Relaxed surfaces of Ta3GaC2 (P63/mmc)

Miller indices refer to the conventional cell with roughly a = 3.1 Å, c = 18.8 Å. A slab's termination, or an adsorbate's site, needn't be the most stable one. Unless it was free, the lattice is the bulk crystal's, which may come from another functional.

A (0001) slab with H added as an adsorbate (C16Ga8HTa24), relaxed in r2SCAN with the first 24 atoms held:
49
Lattice="6.1906 0 0 -3.0953 5.3612 0 0 0 31.6909" pbc="T T F"
Ga 0 0 6.157
Ga 3.095 0 6.157
Ga -1.548 2.681 6.157
Ga 1.548 2.681 6.157
Ta 1.548 0.894 8.366
Ta 4.643 0.894 8.366
Ta 0 3.574 8.366
Ta 3.095 3.574 8.366
C 0 1.787 9.625
C 3.095 1.787 9.625
C -1.548 4.468 9.625
C 1.548 4.468 9.625
Ta 0 0 10.941
Ta 3.095 0 10.941
Ta -1.548 2.681 10.941
Ta 1.548 2.681 10.941
C 1.548 0.894 12.248
C 4.643 0.894 12.248
C 0 3.574 12.248
C 3.095 3.574 12.248
Ta 0 1.787 13.509
Ta 3.095 1.787 13.509
Ta -1.548 4.468 13.509
Ta 1.548 4.468 13.509
Ga 0 0 15.69
Ga 3.095 0 15.69
Ga -1.548 2.68 15.69
Ga 1.548 2.68 15.69
Ta 3.095 1.787 17.85
Ta 0 1.786 17.85
Ta -1.548 4.468 17.85
Ta 1.548 4.468 17.85
C 1.548 0.894 19.102
C 4.643 0.894 19.102
C 0 3.574 19.103
C 3.095 3.574 19.102
Ta 0 0 20.429
Ta 3.095 0.004 20.425
Ta 1.551 2.679 20.425
Ta 4.64 2.679 20.425
C 0 1.788 21.749
C 3.095 1.787 21.702
C -1.547 4.467 21.749
C 1.547 4.467 21.749
Ta 1.562 0.902 22.94
Ta 4.629 0.902 22.94
Ta 0 3.574 22.94
Ta 3.095 3.558 22.94
H 0 0 23.891

A (0001) slab with H added as an adsorbate (C16Ga8HTa24), relaxed in r2SCAN with the first 24 atoms held:
49
Lattice="6.1906 0 0 -3.0953 5.3612 0 0 0 31.6909" pbc="T T F"
Ga 0 0 6.157
Ga 3.095 0 6.157
Ga -1.548 2.681 6.157
Ga 1.548 2.681 6.157
Ta 1.548 0.894 8.366
Ta 4.643 0.894 8.366
Ta 0 3.574 8.366
Ta 3.095 3.574 8.366
C 0 1.787 9.625
C 3.095 1.787 9.625
C -1.548 4.468 9.625
C 1.548 4.468 9.625
Ta 0 0 10.941
Ta 3.095 0 10.941
Ta -1.548 2.681 10.941
Ta 1.548 2.681 10.941
C 1.548 0.894 12.248
C 4.643 0.894 12.248
C 0 3.574 12.248
C 3.095 3.574 12.248
Ta 0 1.787 13.509
Ta 3.095 1.787 13.509
Ta -1.548 4.468 13.509
Ta 1.548 4.468 13.509
Ga -1.548 2.682 15.692
Ga 1.548 2.681 15.69
Ga -3.094 5.361 15.692
Ga -0.001 5.361 15.692
Ta 0 1.787 17.852
Ta 3.095 1.787 17.852
Ta -1.548 4.468 17.855
Ta 1.548 4.467 17.852
C 1.548 0.893 19.104
C 4.643 0.894 19.097
C -0.001 3.575 19.104
C 3.096 3.575 19.104
Ta 3.104 0.005 20.426
Ta 6.182 0.005 20.426
Ta 1.548 2.681 20.424
Ta 4.643 2.671 20.426
C -1.548 4.468 21.704
C -0.005 1.784 21.751
C 3.101 1.784 21.751
C 1.548 4.474 21.751
Ta 4.643 0.894 22.939
Ta 1.548 0.89 22.95
Ta -0.003 3.576 22.95
Ta 3.098 3.576 22.95
H -1.548 4.468 24.056

A (0001) slab with H added as an adsorbate (C16Ga8HTa24), relaxed in r2SCAN with the first 24 atoms held:
49
Lattice="6.1906 0 0 -3.0953 5.3612 0 0 0 31.6909" pbc="T T F"
Ta 1.548 0.894 6.248
Ta 4.643 0.894 6.248
Ta 0 3.574 6.248
Ta 3.095 3.574 6.248
C 0 1.787 7.437
C 3.095 1.787 7.437
C -1.548 4.468 7.437
C 1.548 4.468 7.437
Ta 0 0 8.752
Ta 3.095 0 8.752
Ta -1.548 2.681 8.752
Ta 1.548 2.681 8.752
C 1.548 0.894 10.075
C 4.643 0.894 10.075
C 0 3.574 10.075
C 3.095 3.574 10.075
Ta 0 1.787 11.336
Ta 3.095 1.787 11.336
Ta -1.548 4.468 11.336
Ta 1.548 4.468 11.336
Ga 0 0 13.509
Ga 3.095 0 13.509
Ga -1.548 2.681 13.509
Ga 1.548 2.681 13.509
Ta 0.005 1.79 15.685
Ta 3.102 1.791 15.69
Ta -1.542 4.471 15.689
Ta 1.554 4.472 15.69
C 1.554 0.896 16.942
C 4.649 0.897 16.943
C 0.005 3.578 16.942
C 3.103 3.579 16.943
Ta 0.006 0.008 18.244
Ta -1.538 2.682 18.244
Ta 1.551 2.682 18.231
Ta 3.104 0.005 18.257
C 0.01 1.793 19.562
C 3.106 1.789 19.558
C -1.555 4.463 19.571
C 1.555 4.475 19.558
Ta 1.56 0.905 20.83
Ta 0.017 3.579 20.83
Ta 3.094 3.573 20.783
Ta 4.653 0.899 20.861
Ga 3.238 0.082 23.008
Ga 4.441 2.82 23.001
Ga 3.115 5.117 23.001
Ga 0.643 2.159 23.075
H 3.098 0.002 24.541
